Relaxed surfaces of Cs2MgGeTe4 (C2/c)

Miller indices refer to the conventional cell with roughly a = 12.1 Å, b = 12.0 Å, c = 17.9 Å, beta = 100.0°. A slab's termination, or an adsorbate's site, needn't be the most stable one. Unless it was free, the lattice is the bulk crystal's, which may come from another functional.

A (001) slab (8 Cs, 4 Ge, 4 Mg and 16 Te atoms), relaxed in r2SCAN+rVV10:
32
Lattice="8.6148 0 0 -0.1388 8.6137 0 0 0 31.4526" pbc="T T F"
Te 3.955 7.534 8.123
Te 8.433 7.271 8.272
Cs 8.412 3.321 8.777
Cs 4.186 3.485 9.004
Ge 1.932 7.659 9.704
Mg 6.142 7.783 9.896
Te 1.901 1.23 11.065
Te 6.47 1.481 11.289
Te 1.862 5.562 11.347
Te 6.2 5.536 11.561
Mg 4.172 1.235 12.667
Ge 4.01 5.63 12.893
Cs 8.339 7.869 13.771
Cs 8.251 3.424 13.953
Te 3.649 3.503 14.34
Te 3.855 7.676 14.463
Te 8.383 5.713 16.989
Te 0.113 1.272 17.113
Cs 4.126 1.351 17.5
Cs 3.899 5.519 17.681
Ge 8.228 7.759 18.559
Mg 8.205 3.54 18.786
Te 6.038 7.853 19.892
Te 1.762 7.827 20.106
Te 5.907 3.294 20.163
Te 1.862 3.545 20.388
Mg 6.097 5.605 21.556
Ge 1.692 5.729 21.749
Cs 8.192 1.29 22.448
Cs 3.965 1.454 22.676
Te 3.805 6.117 23.18
Te 8.284 5.855 23.33

A (10-1) slab (16 Cs, 8 Ge, 8 Mg and 32 Te atoms), relaxed in r2SCAN+rVV10:
64
Lattice="12.0847 0 0 0 19.7321 0 0 0 27.2093" pbc="T T F"
Te 4.216 7.407 8.024
Te 1.826 17.273 8.024
Mg 2.77 9.37 9.252
Mg 3.273 19.236 9.252
Cs 1.185 5.507 9.408
Cs 4.857 15.373 9.408
Te 2.162 1.975 9.554
Te 3.881 11.841 9.554
Cs 8.577 1.667 9.752
Cs 9.55 11.533 9.752
Te 7.33 5.314 10.023
Te 10.797 15.18 10.023
Ge 5.425 6.963 10.251
Ge 0.617 16.829 10.251
Te 0.387 9.076 10.48
Te 5.656 18.942 10.48
Te 6.839 9.074 11.04
Te 11.288 18.94 11.04
Ge 0.814 1.213 11.606
Ge 5.229 11.079 11.606
Te 11.329 3.223 12.147
Te 6.798 13.089 12.147
Te 3.808 6.362 12.207
Te 2.234 16.228 12.207
Cs 5.428 2.845 12.325
Cs 0.615 12.711 12.325
Cs 9.976 6.814 12.352
Cs 8.151 16.68 12.352
Mg 2.045 8.53 12.635
Mg 3.997 18.396 12.635
Te 8.403 0.477 13.606
Te 2.361 0.707 13.603
Te 9.724 10.343 13.606
Te 3.681 10.573 13.603
Mg 10.039 2.52 14.574
Mg 8.088 12.386 14.574
Cs 2.109 4.236 14.857
Cs 6.657 8.205 14.884
Cs 3.933 14.102 14.857
Cs 11.47 18.071 14.884
Te 8.276 4.688 15.002
Te 9.851 14.554 15.002
Te 0.756 7.827 15.063
Te 5.286 17.693 15.063
Ge 11.271 9.837 15.604
Ge 6.856 19.703 15.604
Te 5.245 1.976 16.17
Te 0.797 11.842 16.17
Te 11.698 1.974 16.729
Te 6.429 11.84 16.729
Ge 6.66 4.087 16.958
Ge 11.467 13.953 16.958
Te 4.754 5.736 17.187
Te 1.288 15.602 17.187
Cs 3.507 9.383 17.458
Cs 2.535 19.249 17.458
Te 9.923 9.074 17.655
Te 8.204 18.94 17.655
Cs 10.899 5.543 17.801
Cs 7.228 15.409 17.801
Mg 9.315 1.68 17.957
Mg 8.812 11.546 17.957
Te 7.868 3.643 19.185
Te 10.259 13.509 19.185

A (11-2) slab (16 Cs, 8 Ge, 8 Mg and 32 Te atoms), relaxed in r2SCAN+rVV10 with the first 20 atoms held:
64
Lattice="8.6148 0 0 2.1487 23.0386 0 0 0 30.4723" pbc="T T F"
Ge 7.376 21.338 12.598
Te 3.144 7.976 12.846
Te 7.304 8.248 12.983
Te 2.978 2.402 14.675
Cs 0.864 5.547 14.67
Mg 2.936 15.458 14.779
Cs 5.288 5.505 14.914
Cs 3.094 22.076 14.865
Te 7.572 2.368 15.005
Te 7.21 21.454 15.171
Te 3.138 18.23 15.301
Te 9.241 14.277 15.467
Cs 2.91 11.14 15.558
Cs 7.253 17.608 15.607
Mg 5.263 1.187 15.694
Cs 7.335 11.098 15.802
Te 5.22 14.243 15.797
Te 0.894 8.397 17.489
Te 5.055 8.669 17.627
Ge 2.971 18.346 17.875
Te 0.811 8.692 8.738
Te 3.292 12.854 8.665
Mg 3.024 10.153 8.808
Cs 7.448 12.002 8.859
Te 5.382 8.797 9.228
Cs 3.099 5.706 9.454
Cs 7.47 5.736 9.927
Te 1.047 3.031 11.045
Te 5.223 3.263 11.234
Ge 3.119 12.895 11.246
Mg 0.934 9.179 11.459
Cs 2.985 19.1 11.548
Te 5.286 22.518 11.475
Te 9.55 22.227 11.559
Ge 5.185 9.162 11.779
Te 6.955 18.938 11.839
Te 3.531 15.305 11.974
Te 9.534 11.883 12.127
Ge 3.155 1.996 12.156
Mg 7.41 1.829 12.347
Cs 7.517 15.249 12.339
Te 5.249 11.722 12.351
Cs 0.681 1.396 18.133
Te 2.95 4.923 18.122
Mg 9.404 14.816 18.126
Te 7.279 4.762 18.345
Ge 5.044 14.649 18.317
Te 4.668 1.34 18.498
Te 3.392 20.746 18.633
Ge 3.014 7.483 18.693
Te 9.412 17.456 18.913
Cs 7.362 20.584 18.925
Mg 7.264 7.466 19.013
Te 5.061 17.166 18.997
Ge 5.08 3.75 19.226
Te 2.975 13.382 19.238
Te 7.152 13.614 19.427
Cs 9.343 10.909 20.546
Cs 5.1 10.939 21.018
Te 2.816 7.848 21.244
Cs 0.751 4.643 21.613
Mg 5.174 6.493 21.664
Te 7.387 7.953 21.735
Te 4.907 3.792 21.807

A (11-1) slab (16 Cs, 8 Ge, 8 Mg and 32 Te atoms), relaxed in r2SCAN+rVV10:
64
Lattice="8.6148 0 0 2.2875 18.6901 0 0 0 31.8413" pbc="T T F"
Cs 3.088 13.185 8.03
Te 7.043 12.876 8.234
Te 9.637 15.983 9.33
Te 5.378 16.275 9.433
Cs 3.107 3.924 9.516
Te 9.427 6.942 9.759
Cs 7.433 3.791 9.885
Ge 7.466 14.729 9.908
Te 5.41 6.91 10.311
Mg 3.024 8.26 10.37
Te 1.026 0.973 10.507
Te 5.172 1.108 10.773
Cs 7.47 10.22 10.954
Ge 5.406 18.259 11.131
Te 3.337 10.831 11.218
Mg 9.655 18.051 11.158
Cs 3.21 14.568 12.252
Te 7.395 13.809 12.353
Mg 0.895 6.47 12.481
Ge 5.167 6.337 12.816
Te 3.106 4.879 13.38
Te 7.292 5.069 13.625
Te 5.262 17.586 13.609
Ge 3.097 9.99 13.668
Te 9.856 17.49 13.801
Mg 7.571 16.104 13.936
Te 9.513 8.74 14.08
Te 5.235 8.522 14.267
Cs 0.885 1.873 14.494
Cs 5.295 1.741 14.771
Te 3.455 12.022 15.197
Cs 7.463 11.684 15.409
Cs 3.023 15.615 16.432
Te 7.031 15.276 16.644
Cs 2.903 6.868 17.07
Cs 7.313 6.736 17.348
Te 2.964 0.086 17.574
Te 9.588 18.559 17.762
Mg 2.915 11.195 17.906
Te 9.244 9.808 18.04
Te 0.906 3.539 18.217
Te 5.224 9.713 18.232
Ge 7.389 17.308 18.173
Te 5.092 3.73 18.461
Ge 3.031 2.271 19.026
Mg 7.304 2.138 19.36
Te 3.091 13.49 19.488
Cs 7.276 12.73 19.589
Te 7.149 16.468 20.623
Ge 5.08 9.04 20.711
Mg 9.446 9.247 20.683
Cs 3.016 17.079 20.887
Te 3.027 7.5 21.068
Te 7.173 7.635 21.334
Mg 5.174 0.348 21.471
Te 2.788 1.698 21.53
Ge 3.02 12.57 21.934
Cs 0.765 4.817 21.956
Te 7.387 1.667 22.083
Cs 5.092 4.684 22.325
Te 5.108 11.023 22.408
Te 9.463 11.315 22.511
Te 3.443 14.423 23.607
Cs 7.398 14.113 23.811

A (100) slab (16 Cs, 8 Ge, 8 Mg and 32 Te atoms), relaxed in r2SCAN+rVV10 with the first 20 atoms held:
64
Lattice="12.0847 0 0 0 17.9483 0 0 0 28.8057" pbc="T T F"
Mg 8.253 1.719 12.588
Mg 3.832 10.693 12.588
Ge 11.292 4.58 13.117
Ge 0.793 13.554 13.117
Cs 0.635 0.313 14.009
Cs 11.45 9.287 14.009
Te 5.057 8.683 14.219
Te 7.028 17.657 14.219
Te 3.81 2.514 14.316
Te 8.274 11.489 14.316
Te 9.853 2.966 14.489
Te 2.232 11.94 14.489
Te 0.985 5.772 14.587
Te 11.099 14.746 14.587
Cs 6.677 5.168 14.797
Cs 5.407 14.142 14.797
Ge 5.249 0.901 15.689
Ge 6.835 9.875 15.689
Mg 2.211 3.761 16.218
Mg 9.874 12.736 16.218
Te 10.133 3.383 8.125
Te 1.952 12.358 8.125
Te 1.384 0.829 8.537
Te 10.7 9.804 8.537
Cs 0.319 6.445 8.777
Cs 11.766 15.419 8.777
Ge 11.49 1.855 9.69
Ge 0.595 10.829 9.69
Mg 8.81 4.364 10.28
Mg 3.274 13.338 10.28
Te 10.01 0.163 11.027
Te 2.075 9.137 11.027
Cs 4.27 0.513 11.054
Cs 7.815 9.487 11.054
Te 6.537 3.437 11.275
Te 5.548 12.411 11.275
Te 0.787 3.298 11.448
Te 11.297 12.272 11.448
Te 9.951 6.387 11.847
Te 2.134 15.361 11.847
Cs 3.716 5.808 11.903
Cs 8.369 14.782 11.903
Cs 2.327 8.647 16.902
Cs 9.758 17.621 16.902
Te 8.176 8.068 16.959
Te 3.908 17.042 16.959
Te 6.83 2.183 17.358
Te 5.255 11.157 17.358
Te 0.494 2.043 17.531
Te 11.59 11.017 17.531
Cs 10.312 4.968 17.751
Te 3.967 5.317 17.779
Cs 1.772 13.942 17.751
Te 8.117 14.291 17.779
Mg 2.768 1.116 18.526
Mg 9.317 10.09 18.526
Ge 5.448 3.625 19.116
Ge 6.637 12.599 19.116
Cs 5.724 8.009 20.028
Cs 6.361 16.983 20.028
Te 7.427 4.651 20.269
Te 4.658 13.625 20.269
Te 4.091 2.097 20.68
Te 7.994 11.071 20.68
